Relaxed structures from a DFT study of B on C's site next to O on C's site in SiC (P63mc); 4H polytype

They can include metastable forms, forms that only their symmetry keeps from distorting, and reference structures, such as a clean host or a free molecule. Many lattices were held, and may come from another functional. Learned potentials proposed many of the starting structures, and made any amorphous part.

A supercell with the defect (1 B, 46 C, 1 O and 48 Si atoms, charge +1), relaxed in r2SCAN:
96
Lattice="9.2337 5.3311 0 -9.2337 5.3311 0 0 5.3311 10.0772" pbc="T T T"
Si -4.617 2.668 0
Si 1.539 2.668 0
Si 4.615 2.669 -0.001
Si -6.158 5.33 0.001
Si 3.08 5.33 0.001
Si 6.157 5.334 0.006
Si 9.232 5.334 0.006
Si 1.54 8 -0.001
B -1.539 2.645 1.925
C 1.571 2.66 1.892
C -6.149 5.326 1.893
C 3.071 5.326 1.893
C 6.135 5.306 1.896
C -3.091 5.362 1.889
C 0.013 5.363 1.888
C -4.614 7.992 1.891
C -1.539 8.003 1.889
C 1.536 7.993 1.891
C 4.584 7.991 1.892
C 0.02 10.638 1.896
Si -1.537 4.461 2.269
Si 0.04 1.757 2.522
Si -4.615 4.429 2.508
Si 1.539 4.429 2.508
Si 4.609 4.431 2.514
Si -6.142 7.102 2.515
Si -3.076 7.128 2.508
Si 0 7.128 2.508
Si 3.065 7.102 2.515
Si 6.117 7.088 2.521
Si -1.538 9.783 2.516
Si 1.547 9.762 2.514
C 1.505 4.431 4.41
C -6.152 7.102 4.413
C -3.059 7.089 4.41
C -0.018 7.089 4.41
C 3.076 7.102 4.413
C 6.144 7.116 4.433
C -4.623 9.765 4.413
C -1.538 9.775 4.415
C 1.546 9.766 4.413
C 4.653 9.762 4.411
C 0.014 12.447 4.433
O -1.538 4.476 4.576
Si 3.074 5.33 5.042
Si -4.622 7.992 5.043
Si -1.539 8.007 5.047
Si 1.545 7.992 5.043
Si -3.083 10.656 5.047
Si 0.005 10.656 5.047
Si 3.082 10.662 5.042
Si -3.136 5.37 5.084
Si 0.059 5.369 5.083
Si 7.696 7.908 5.059
Si -7.685 7.987 5.054
Si 4.608 7.986 5.054
C -0.008 5.328 6.926
C -4.618 7.993 6.923
C -1.54 7.999 6.926
C 1.539 7.993 6.923
C 4.611 7.999 6.932
C -6.16 10.66 6.926
C -3.081 10.664 6.926
C 0.002 10.664 6.926
C 3.08 10.66 6.926
C 6.162 10.659 6.926
C -1.54 13.342 6.914
C 1.543 13.33 6.932
Si -1.541 6.23 7.566
Si 1.545 6.226 7.566
Si -6.155 8.887 7.564
Si -3.086 8.889 7.553
Si 0.005 8.889 7.553
Si 3.074 8.887 7.564
Si 6.145 8.882 7.565
Si -1.54 11.545 7.552
Si -4.622 11.552 7.557
Si 1.541 11.552 7.558
Si 4.608 11.557 7.567
Si 0.008 14.213 7.565
C -1.54 6.215 9.443
C -3.092 8.896 9.431
C 0.012 8.895 9.431
C -1.54 11.559 9.445
C 1.536 6.221 9.455
C -6.157 8.888 9.454
C 3.077 8.888 9.454
C 6.155 8.888 9.451
C -4.625 11.558 9.45
C 1.545 11.558 9.451
C 4.618 11.552 9.455
C -0.001 14.219 9.451
Si -3.088 10.667 10.044
Si 0.01 10.668 10.044
Si -1.539 8.009 10.051
Si -1.539 13.335 10.073

A supercell with the defect (1 B, 46 C, 1 O and 48 Si atoms, charge +1), relaxed in HSE06:
96
Lattice="9.2337 5.3311 0 -9.2337 5.3311 0 0 5.3311 10.0772" pbc="T T T"
Si -0.002 0.003 0.006
Si -4.617 2.668 0
Si 1.539 2.668 0
Si -6.158 5.33 0
Si 3.08 5.33 0
Si 6.157 5.334 0.006
B -1.539 2.645 1.926
C 1.572 2.659 1.892
C -6.149 5.326 1.894
C 3.071 5.326 1.893
C 6.135 5.306 1.896
C -3.091 5.363 1.889
C 0.013 5.364 1.889
C -4.614 7.992 1.891
C -1.539 8.004 1.89
C 1.536 7.993 1.891
C 4.584 7.99 1.892
C 0.02 10.637 1.896
Si -1.537 4.462 2.268
Si 0.042 1.756 2.522
Si -4.615 4.428 2.508
Si 1.539 4.429 2.508
Si 4.609 4.43 2.514
Si -6.142 7.102 2.515
Si -3.076 7.129 2.508
Si 0 7.129 2.508
Si 3.065 7.102 2.515
Si 6.115 7.087 2.522
Si -1.538 9.784 2.517
Si 1.548 9.761 2.515
C 1.504 4.43 4.411
C -6.151 7.102 4.413
C -3.058 7.089 4.41
C -0.018 7.089 4.41
C 3.075 7.101 4.413
C 6.144 7.116 4.433
C -4.623 9.765 4.413
C -1.538 9.775 4.416
C 1.547 9.765 4.413
C 4.653 9.762 4.411
C 0.014 12.447 4.433
O -1.538 4.477 4.576
Si 3.074 5.33 5.042
Si -4.622 7.991 5.043
Si -1.539 8.008 5.047
Si 1.544 7.992 5.043
Si -3.083 10.656 5.046
Si 0.005 10.656 5.047
Si 3.083 10.661 5.042
Si -3.134 5.368 5.083
Si 0.056 5.368 5.083
Si 7.695 7.911 5.058
Si -7.684 7.986 5.054
Si 4.607 7.986 5.054
C -0.008 5.328 6.926
C -4.618 7.993 6.923
C -1.54 7.999 6.926
C 1.539 7.993 6.922
C 4.61 7.999 6.932
C -6.16 10.66 6.926
C -3.082 10.664 6.926
C 0.002 10.664 6.926
C 3.081 10.66 6.926
C 6.162 10.659 6.927
C -1.54 13.343 6.913
C 1.544 13.33 6.933
Si -1.541 6.23 7.567
Si 1.545 6.225 7.566
Si -6.154 8.887 7.564
Si -3.086 8.889 7.553
Si 0.005 8.889 7.553
Si 3.073 8.887 7.564
Si 6.145 8.882 7.566
Si -1.54 11.546 7.552
Si -4.622 11.552 7.557
Si 1.541 11.552 7.558
Si 4.608 11.557 7.566
Si 0.008 14.213 7.566
C -1.54 6.216 9.444
C -3.092 8.896 9.431
C 0.012 8.896 9.431
C -1.54 11.56 9.445
C 1.536 6.221 9.455
C -6.157 8.888 9.454
C 3.077 8.888 9.454
C 6.155 8.888 9.451
C -4.625 11.558 9.45
C 1.545 11.558 9.451
C 4.618 11.552 9.455
C -0.001 14.22 9.452
Si -1.539 8.01 10.049
Si -3.087 10.667 10.044
Si 0.009 10.668 10.044
Si 4.615 8.001 10.076
Si -1.539 13.336 10.073
Si 1.541 13.332 10.076

A supercell with the defect (1 B, 46 C, 1 O and 48 Si atoms, charge +1), relaxed in PBEsol:
96
Lattice="9.2337 5.3311 0 -9.2337 5.3311 0 0 5.3311 10.0772" pbc="T T T"
Si -4.616 2.668 0
Si 1.538 2.668 0
Si -6.158 5.33 0
Si 3.08 5.33 0
Si 6.158 5.334 0.006
Si 9.232 5.334 0.006
B -1.539 2.644 1.929
C 1.572 2.659 1.892
C -6.15 5.326 1.893
C 3.072 5.326 1.893
C 6.134 5.304 1.895
C -3.091 5.362 1.895
C 0.013 5.364 1.895
C -4.615 7.992 1.89
C -1.539 8.004 1.889
C 1.537 7.993 1.89
C 4.584 7.99 1.892
C 0.02 10.636 1.895
Si -1.537 4.461 2.312
Si 0.042 1.754 2.521
Si -4.616 4.429 2.507
Si 1.54 4.429 2.507
Si 4.608 4.43 2.514
Si -6.141 7.102 2.514
Si -3.077 7.13 2.507
Si 0.001 7.13 2.508
Si 3.065 7.101 2.514
Si 6.114 7.084 2.521
Si -1.538 9.784 2.516
Si 1.548 9.761 2.514
C 1.509 4.429 4.409
C -6.15 7.101 4.412
C -3.059 7.094 4.408
C -0.018 7.094 4.408
C 3.074 7.101 4.412
C 6.141 7.114 4.431
C -4.623 9.765 4.412
C -1.538 9.777 4.414
C 1.547 9.766 4.412
C 4.649 9.761 4.41
C 0.018 12.444 4.431
O -1.538 4.479 4.536
Si 3.075 5.33 5.042
Si -4.622 7.992 5.043
Si -1.539 8.01 5.048
Si 1.544 7.993 5.043
Si -3.083 10.656 5.047
Si 0.006 10.656 5.047
Si 3.082 10.662 5.042
Si -3.142 5.374 5.08
Si 0.065 5.373 5.079
Si 7.696 7.904 5.051
Si -7.683 7.986 5.054
Si 4.606 7.985 5.054
C -0.01 5.327 6.923
C -4.618 7.994 6.923
C -1.54 8 6.927
C 1.538 7.994 6.923
C 4.61 7.998 6.933
C -6.16 10.66 6.926
C -3.082 10.664 6.926
C 0.002 10.664 6.927
C 3.08 10.66 6.926
C 6.164 10.658 6.924
C -1.54 13.345 6.909
C 1.544 13.33 6.933
Si -1.541 6.232 7.566
Si 1.544 6.226 7.565
Si -6.154 8.887 7.564
Si -3.085 8.89 7.555
Si 0.004 8.889 7.556
Si 3.073 8.887 7.564
Si 6.145 8.881 7.564
Si -1.541 11.546 7.552
Si -4.622 11.552 7.559
Si 1.54 11.552 7.559
Si 4.608 11.557 7.565
Si 0.007 14.213 7.564
C -1.54 6.216 9.444
C -3.091 8.895 9.434
C 0.011 8.895 9.434
C 6.155 8.888 9.45
C -1.54 11.56 9.446
C 1.535 6.221 9.454
C -6.157 8.888 9.454
C 3.077 8.888 9.454
C -4.624 11.556 9.453
C 1.544 11.557 9.453
C 4.619 11.552 9.454
C -0.001 14.22 9.45
Si -1.539 8.01 10.055
Si 4.615 8 10.075
Si -3.084 10.666 10.051
Si 0.006 10.666 10.052
Si -1.539 13.336 10.073
Si 1.54 13.331 10.075

A supercell with the defect (1 B, 46 C, 1 O and 48 Si atoms, charge +1), relaxed in RPBE:
96
Lattice="9.2337 5.3311 0 -9.2337 5.3311 0 0 5.3311 10.0772" pbc="T T T"
Si -4.616 2.668 0
Si 1.538 2.668 0
Si -6.158 5.33 0
Si 3.079 5.33 0
Si 6.158 5.334 0.005
Si 9.231 5.334 0.005
B -1.539 2.644 1.929
C 1.571 2.659 1.892
C -6.15 5.326 1.893
C 3.072 5.326 1.893
C 6.135 5.305 1.895
C -3.091 5.362 1.895
C 0.013 5.363 1.895
C -4.615 7.992 1.89
C -1.539 8.004 1.889
C 1.537 7.993 1.89
C 4.584 7.99 1.892
C 0.02 10.637 1.895
Si -1.537 4.46 2.309
Si 0.041 1.755 2.521
Si -4.616 4.429 2.507
Si 1.54 4.429 2.507
Si 4.608 4.43 2.514
Si -6.142 7.102 2.515
Si -3.077 7.13 2.508
Si 0 7.13 2.508
Si 3.065 7.102 2.515
Si 6.116 7.086 2.52
Si -1.538 9.784 2.516
Si 1.548 9.762 2.514
C 1.509 4.429 4.409
C -6.15 7.102 4.412
C -3.059 7.095 4.408
C -0.017 7.095 4.408
C 3.074 7.101 4.412
C 6.14 7.113 4.43
C -4.623 9.766 4.412
C -1.538 9.777 4.414
C 1.547 9.766 4.412
C 4.648 9.761 4.409
C 0.018 12.444 4.431
O -1.538 4.48 4.531
Si 3.075 5.33 5.042
Si -4.622 7.993 5.043
Si -1.539 8.01 5.048
Si 1.544 7.993 5.043
Si -3.083 10.655 5.047
Si 0.006 10.655 5.047
Si 3.081 10.662 5.042
Si -3.146 5.376 5.08
Si 0.068 5.375 5.08
Si 7.696 7.899 5.052
Si -7.683 7.986 5.054
Si 4.606 7.985 5.054
C -0.01 5.327 6.924
C -4.618 7.994 6.923
C -1.54 8 6.927
C 1.538 7.994 6.923
C 4.61 7.998 6.933
C -6.16 10.66 6.926
C -3.081 10.664 6.926
C 0.002 10.664 6.927
C 3.08 10.66 6.926
C 6.163 10.658 6.924
C -1.54 13.344 6.909
C 1.544 13.33 6.933
Si -1.541 6.232 7.566
Si 1.545 6.226 7.565
Si -6.154 8.887 7.565
Si -3.085 8.89 7.556
Si 0.004 8.889 7.556
Si 3.073 8.887 7.565
Si 6.145 8.881 7.564
Si -1.54 11.546 7.552
Si -4.621 11.551 7.559
Si 1.54 11.552 7.56
Si 4.608 11.557 7.566
Si 0.008 14.212 7.564
C -1.54 6.216 9.443
C -3.091 8.895 9.434
C 0.011 8.895 9.434
C 6.155 8.888 9.45
C -1.54 11.56 9.446
C -0.002 14.219 9.45
C 1.535 6.221 9.454
C -6.157 8.888 9.454
C 3.077 8.888 9.454
C -4.624 11.556 9.452
C 1.544 11.557 9.453
C 4.619 11.552 9.454
Si -1.539 8.01 10.057
Si 4.615 8 10.075
Si -3.084 10.665 10.052
Si 0.006 10.666 10.052
Si -1.539 13.336 10.073
Si 1.54 13.331 10.075
